Relaxed point defects in InAlO3 (P63/mmc)

Each is one defect in a periodic cell, named by the atoms that it adds and removes. Nearby atoms may have rearranged, and its site needn't be the most stable one. Unless it was free, the lattice is the bulk crystal's, which may come from another functional.

One interstitial H atom (Al18HIn18O54, charge +1), loosely relaxed in r2SCAN:
91
Lattice="9.7537 0 0 4.8769 8.447 0 0 0 11.8713" pbc="T T T"
In 9.755 5.63 0.039
In 4.877 2.815 0.055
O 3.219 1.857 1.097
O 6.533 1.857 1.096
O 9.753 1.865 1.106
O 4.876 4.727 1.097
O 8.109 4.68 1.091
O 11.398 4.68 1.091
O 6.494 7.511 1.107
O 9.753 7.528 1.091
O 13.01 7.51 1.103
Al 9.753 1.99 2.946
O 4.875 2.812 2.914
O 9.752 5.628 2.92
Al 6.603 7.447 2.946
Al 12.902 7.448 2.94
Al 3.258 1.879 2.963
Al 6.494 1.879 2.963
O 8.127 2.831 2.991
O 11.377 2.831 2.992
Al 4.876 4.681 2.963
Al 8.137 4.695 2.964
Al 11.369 4.696 2.964
O 6.517 5.619 2.992
O 12.987 5.619 2.991
Al 9.753 7.494 2.963
O 8.143 8.434 2.992
O 11.362 8.434 2.991
O 14.623 8.444 2.988
H 14.614 8.433 3.972
O 9.753 1.782 4.828
O 3.272 1.887 4.828
O 6.482 1.887 4.827
O 4.877 4.667 4.828
O 8.16 4.709 4.838
O 11.347 4.71 4.838
O 9.754 7.469 4.838
O 6.42 7.554 4.826
O 13.087 7.554 4.825
In 3.256 0.002 5.888
In 6.5 0.002 5.888
In 1.63 2.816 5.889
In 8.125 2.816 5.889
In 3.254 5.627 5.888
In 6.503 5.626 5.888
In 4.878 2.814 6.002
In 9.754 5.63 6.017
In 0.002 0.001 6.242
O 4.879 0.908 7.018
O 1.691 0.975 7.04
O 8.067 0.975 7.04
O 9.756 3.708 7.016
O 3.227 3.769 7.018
O 6.529 3.769 7.018
O 4.879 6.497 7.04
O 8.09 6.593 7.015
O 11.421 6.593 7.015
O 0.003 0.001 8.812
O 9.757 5.632 8.849
O 6.5 -0.001 8.931
Al 4.879 0.938 8.898
Al 1.655 0.954 8.911
Al 8.104 0.955 8.911
O 1.63 2.822 8.93
O 4.88 2.816 8.852
O 8.13 2.823 8.929
Al 3.253 3.755 8.898
Al 6.506 3.755 8.898
Al 9.756 3.75 8.9
O 3.25 5.628 8.93
O 6.511 5.628 8.93
Al 4.88 6.539 8.91
Al 8.127 6.572 8.9
Al 11.386 6.572 8.899
O 8.137 8.446 8.931
O 1.606 0.926 10.772
O 8.151 0.926 10.771
O 4.878 0.968 10.782
O 3.278 3.738 10.782
O 6.478 3.739 10.782
O 9.755 3.771 10.783
O 4.879 6.594 10.771
O 8.144 6.561 10.783
O 11.366 6.56 10.782
In 3.255 0 11.837
In 6.498 0 11.835
In 1.629 2.817 11.838
In 8.126 2.817 11.838
In 3.251 5.625 11.834
In 6.503 5.626 11.837
In 4.877 8.445 11.861

One interstitial H atom (Al38HIn38O114, charge -1), relaxed in r2SCAN:
191
Lattice="-3.2512 -5.6313 11.8713 -11.3793 -8.447 0 1.6256 -14.0783 0" pbc="T T T"
In -8.128 -19.694 0.027
In 1.612 -14.086 0.028
In 0.012 -11.271 0.026
In -9.753 -11.247 0.027
In -8.115 -8.452 0.026
In -1.612 -8.449 0.006
In -6.515 -5.636 0.021
In -3.259 -5.639 0.003
In -0.001 -5.618 0.004
O -9.734 -20.659 1.096
O -8.127 -17.758 1.066
O -4.893 -17.83 1.085
O -0.063 -15.055 1.068
O -9.757 -14.99 1.089
O -6.507 -14.993 1.085
O -3.27 -15.034 1.085
O -8.118 -12.188 1.088
O -4.854 -12.209 1.086
O -1.619 -12.217 1.088
O -9.753 -9.362 1.096
O -6.439 -9.419 1.068
O -3.227 -9.393 1.09
O 0.015 -9.383 1.089
O -8.146 -6.579 1.095
O -4.882 -6.581 1.089
O -1.625 -6.568 1.093
O -3.273 -3.77 1.089
O -0.009 -3.742 1.089
H -8.128 -21.586 2.916
O -9.937 -22.629 2.973
Al -9.616 -20.727 2.966
Al -6.637 -20.726 2.965
O -4.896 -19.722 2.968
O -8.126 -19.498 2.971
Al -4.9 -17.855 2.966
Al -8.127 -17.734 2.968
O -3.266 -16.91 2.968
O -9.766 -16.843 2.968
O -6.487 -16.847 2.968
Al -0.085 -15.066 2.97
Al -9.765 -14.982 2.969
Al -6.504 -14.987 2.966
Al -3.274 -15.033 2.966
O -11.39 -14.055 2.969
O -8.133 -14.056 2.968
O -4.876 -14.078 2.967
O -1.672 -14.089 2.968
Al -11.375 -12.168 2.97
Al -8.136 -12.167 2.968
Al -4.85 -12.213 2.967
Al -1.592 -12.21 2.967
O -6.469 -11.297 2.968
O -3.228 -11.267 2.968
O 0.022 -11.271 2.968
O -9.755 -11.239 2.968
Al -6.418 -9.433 2.969
Al -3.215 -9.389 2.969
Al 0.027 -9.403 2.968
Al -9.755 -9.226 2.966
O -7.945 -8.551 2.974
O -4.827 -8.458 2.968
O -1.6 -8.446 2.968
Al -4.905 -6.581 2.969
Al -1.625 -6.568 2.971
O -3.264 -5.651 2.968
Al -3.273 -3.781 2.969
O -1.661 -2.852 2.968
O -9.731 -20.661 4.835
O -6.526 -20.662 4.835
O -11.365 -17.826 4.848
O -4.891 -17.831 4.847
O -9.76 -14.988 4.849
O -6.507 -14.992 4.847
O -3.268 -15.034 4.848
O -8.12 -12.187 4.848
O -4.853 -12.207 4.847
O -1.619 -12.215 4.847
O -9.755 -9.359 4.836
O -3.224 -9.392 4.848
O -4.879 -6.583 4.848
O -1.625 -6.567 4.848
O -3.27 -3.773 4.85
O -8.129 -17.755 4.868
O -0.066 -15.058 4.871
O -11.391 -12.19 4.85
O -6.435 -9.422 4.87
In -9.768 -22.533 5.907
In -11.366 -19.714 5.905
In -8.128 -19.694 5.904
In -4.889 -19.718 5.907
In -9.753 -16.872 5.945
In -6.501 -16.876 5.944
In -3.261 -16.906 5.941
In -11.384 -14.064 5.943
In -8.131 -14.061 5.939
In -4.875 -14.078 5.937
In -1.64 -14.089 5.947
In -6.487 -11.27 5.946
In -3.235 -11.266 5.938
In -9.756 -11.248 5.911
In -8.116 -8.456 5.905
In -4.859 -8.455 5.946
In -1.613 -8.446 5.938
In -3.26 -5.64 5.943
In -0.017 -16.904 5.954
O -9.755 -24.402 7.024
O -11.381 -21.583 7.019
O -8.13 -21.586 7.013
O -9.753 -18.766 7.017
O -6.501 -18.771 7.018
O -3.264 -18.783 7.031
O -4.876 -15.95 7.037
O -1.647 -15.967 7.045
O -11.379 -15.944 7.035
O -8.126 -15.93 7.038
O -13.014 -13.146 7.041
O -9.755 -13.125 7.031
O -6.496 -13.14 7.036
O -3.253 -13.141 7.036
O -8.128 -10.327 7.021
O -4.855 -10.335 7.041
O -1.611 -10.325 7.028
O -6.502 -7.511 7.018
O -3.243 -7.514 7.036
O -11.382 -25.34 8.903
Al -9.758 -24.401 8.902
O -9.759 -22.525 8.901
Al -11.378 -21.58 8.892
Al -8.132 -21.587 8.88
O -11.376 -19.703 8.898
O -8.128 -19.708 8.896
O -4.881 -19.717 8.902
Al -12.998 -18.765 8.903
Al -9.75 -18.768 8.89
Al -6.503 -18.775 8.891
Al -3.255 -18.779 8.909
O -13.001 -16.889 8.904
O -9.75 -16.888 8.901
O -6.498 -16.896 8.899
O -3.254 -16.903 8.911
Al -4.873 -15.958 8.911
Al -1.63 -15.962 8.916
Al -11.378 -15.948 8.912
Al -8.122 -15.949 8.904
O -11.378 -14.074 8.905
O -8.127 -14.069 8.911
O -4.873 -14.079 8.91
O -1.624 -14.08 8.905
Al -13.008 -13.14 8.924
Al -9.757 -13.132 8.909
Al -6.499 -13.138 8.908
Al -3.247 -13.139 8.908
O -9.759 -11.259 8.904
O -6.503 -11.261 8.904
O -3.242 -11.262 8.91
Al -8.134 -10.326 8.898
Al -4.872 -10.327 8.907
O -8.134 -8.453 8.896
O -4.877 -8.449 8.903
Al -6.51 -7.516 8.891
Al -3.25 -7.508 8.913
O -3.255 -5.634 8.905
O -13.007 -24.401 10.788
O -9.757 -24.401 10.781
O -11.383 -21.562 10.763
O -8.13 -21.583 10.762
O -4.895 -21.603 10.763
O -13.006 -18.754 10.779
O -9.749 -18.767 10.767
O -6.503 -18.772 10.767
O -3.254 -18.776 10.785
O -11.377 -15.953 10.785
O -8.106 -15.961 10.77
O -4.864 -15.958 10.784
O -13.007 -13.14 10.792
O -9.752 -13.139 10.785
O -6.49 -13.142 10.78
O -3.251 -13.13 10.78
O -8.137 -10.336 10.776
O -4.882 -10.331 10.779
O -3.252 -7.511 10.786
In -13.004 -22.507 11.864
In -9.755 -22.507 11.854
In -6.515 -22.536 11.862
In -11.381 -19.694 11.865
In -8.128 -19.71 11.859
In -4.892 -19.721 11.859
In -9.738 -16.9 11.862
In -6.488 -16.898 11.87
In -8.112 -14.084 11.865
In -4.893 -8.456 11.864

One interstitial H atom (Al38HIn38O114, atomic moments summing to 0.7 μB), relaxed in r2SCAN:
191
Lattice="-3.2512 -5.6313 11.8713 -11.3793 -8.447 0 1.6256 -14.0783 0" pbc="T T T"
In -9.754 -16.889 0.002
In -6.502 -16.89 0
In -3.252 -16.894 -0.001
In -8.127 -14.078 0
In -1.63 -14.081 0.001
In -6.499 -11.265 0.002
In -3.252 -11.263 0.001
In -4.873 -8.448 0.003
In -1.625 -8.445 0.002
In -3.25 -5.632 0.001
In -0.001 -5.631 0.002
In -1.63 -2.818 0.001
O -9.769 -20.639 1.087
O -8.128 -17.825 1.09
O -4.878 -17.83 1.092
O -9.754 -15.012 1.093
O -6.503 -15.013 1.092
O -3.255 -15.02 1.093
O -0.007 -15.021 1.091
O -8.127 -12.201 1.092
O -4.873 -12.203 1.093
O -1.626 -12.203 1.092
O -9.753 -9.403 1.087
O -6.497 -9.389 1.09
O -3.247 -9.387 1.093
O 0.001 -9.385 1.092
O -8.113 -6.561 1.087
O -4.876 -6.571 1.092
O -1.626 -6.569 1.094
O -3.256 -3.757 1.093
O -0.002 -3.754 1.092
H -8.129 -21.585 1.988
O -9.798 -22.55 2.989
Al -9.744 -20.653 2.974
Al -6.511 -20.653 2.973
O -8.128 -19.659 2.99
Al -8.128 -17.81 2.975
Al -4.881 -17.834 2.969
O -9.755 -16.883 2.968
O -6.5 -16.884 2.968
O -3.254 -16.897 2.969
Al -9.756 -15.008 2.97
Al -6.503 -15.01 2.969
Al -3.257 -15.021 2.969
Al -0.019 -15.028 2.975
O -11.382 -14.073 2.969
O -8.129 -14.074 2.968
O -4.877 -14.078 2.968
O -1.635 -14.081 2.968
Al -11.381 -12.196 2.969
Al -8.127 -12.196 2.969
Al -4.871 -12.203 2.969
Al -1.622 -12.204 2.969
O -9.754 -11.26 2.97
O -6.495 -11.269 2.968
O -3.247 -11.263 2.969
O 0.003 -11.264 2.97
Al -9.753 -9.374 2.973
Al -6.483 -9.396 2.975
Al -3.243 -9.387 2.969
Al 0.005 -9.386 2.969
O -8.085 -8.472 2.991
O -4.867 -8.451 2.968
O -1.62 -8.446 2.969
Al -4.88 -6.574 2.969
Al -1.626 -6.569 2.97
O -6.504 -5.633 2.969
O -3.254 -5.636 2.969
Al -3.256 -3.76 2.969
O -1.634 -2.823 2.969
O -9.748 -20.652 4.844
O -6.508 -20.651 4.844
O -11.376 -17.831 4.845
O -4.88 -17.833 4.845
O -9.755 -15.011 4.845
O -6.504 -15.012 4.845
O -3.255 -15.021 4.845
O -11.382 -12.199 4.845
O -8.127 -12.199 4.845
O -4.872 -12.203 4.845
O -1.625 -12.205 4.845
O -9.755 -9.379 4.844
O -3.246 -9.387 4.845
O -4.878 -6.573 4.845
O -1.626 -6.57 4.845
O -3.255 -3.759 4.845
O -8.129 -17.813 4.853
O -0.016 -15.027 4.853
O -6.486 -9.395 4.853
In -9.759 -22.528 5.933
In -11.378 -19.71 5.932
In -8.128 -19.703 5.932
In -4.878 -19.711 5.933
In -9.754 -16.888 5.939
In -6.503 -16.889 5.939
In -3.253 -16.897 5.937
In -11.38 -14.075 5.936
In -8.129 -14.076 5.937
In -4.877 -14.078 5.936
In -1.63 -14.081 5.939
In -9.754 -11.261 5.932
In -6.498 -11.265 5.939
In -3.248 -11.264 5.937
In -4.873 -8.45 5.939
In -8.123 -8.45 5.932
In -1.623 -8.448 5.936
In -3.253 -5.633 5.936
In -1.63 -2.819 5.939
O -9.755 -24.404 7.028
O -11.38 -21.586 7.027
O -8.128 -21.586 7.024
O -9.755 -18.77 7.027
O -6.501 -18.771 7.027
O -3.252 -18.773 7.03
O -11.38 -15.952 7.03
O -4.876 -15.954 7.029
O -1.63 -15.959 7.032
O -8.128 -15.95 7.031
O -13.007 -13.141 7.032
O -9.755 -13.137 7.029
O -6.502 -13.14 7.03
O -3.252 -13.14 7.03
O -8.129 -10.325 7.026
O -4.872 -10.327 7.031
O -1.623 -10.324 7.028
O -6.501 -7.508 7.027
O -3.249 -7.509 7.03
O -11.38 -25.341 8.91
Al -9.754 -24.402 8.902
O -9.754 -22.525 8.902
Al -11.38 -21.586 8.902
Al -8.128 -21.586 8.899
O -11.378 -19.709 8.903
O -8.128 -19.709 8.901
O -4.878 -19.711 8.904
Al -13.004 -18.772 8.902
Al -9.754 -18.771 8.902
Al -6.503 -18.771 8.903
Al -3.254 -18.773 8.904
O -13.005 -16.895 8.905
O -9.753 -16.894 8.904
O -6.503 -16.894 8.904
O -3.254 -16.895 8.906
Al -11.379 -15.956 8.904
Al -8.128 -15.955 8.905
Al -4.879 -15.955 8.903
Al -1.629 -15.956 8.905
O -11.38 -14.078 8.911
O -8.128 -14.077 8.906
O -4.877 -14.078 8.905
O -1.625 -14.079 8.905
Al -13.006 -13.14 8.908
Al -9.753 -13.139 8.903
Al -6.502 -13.14 8.905
Al -3.251 -13.14 8.905
O -9.754 -11.262 8.904
O -6.502 -11.263 8.904
O -3.25 -11.264 8.905
Al -8.127 -10.324 8.901
Al -4.876 -10.325 8.905
O -8.129 -8.448 8.901
O -4.877 -8.448 8.904
Al -6.503 -7.51 8.902
Al -3.252 -7.511 8.904
O -3.252 -5.632 8.91
O -13.008 -24.401 10.78
O -9.75 -24.4 10.778
O -11.379 -21.585 10.778
O -8.128 -21.587 10.776
O -4.879 -21.588 10.778
O -13.005 -18.775 10.778
O -9.753 -18.771 10.778
O -6.502 -18.771 10.778
O -3.254 -18.77 10.78
O -11.379 -15.958 10.779
O -8.127 -15.955 10.78
O -4.881 -15.952 10.778
O -13.006 -13.14 10.788
O -9.751 -13.137 10.779
O -6.502 -13.139 10.781
O -3.251 -13.139 10.78
O -8.123 -10.322 10.776
O -4.876 -10.324 10.78
O -3.251 -7.512 10.779
In -11.378 -25.329 11.864
In -8.128 -19.71 11.87
In -13.005 -16.906 11.868
In -3.262 -16.888 11.867
In -11.369 -14.083 11.864
In -9.743 -11.256 11.868
In -3.261 -5.638 11.866
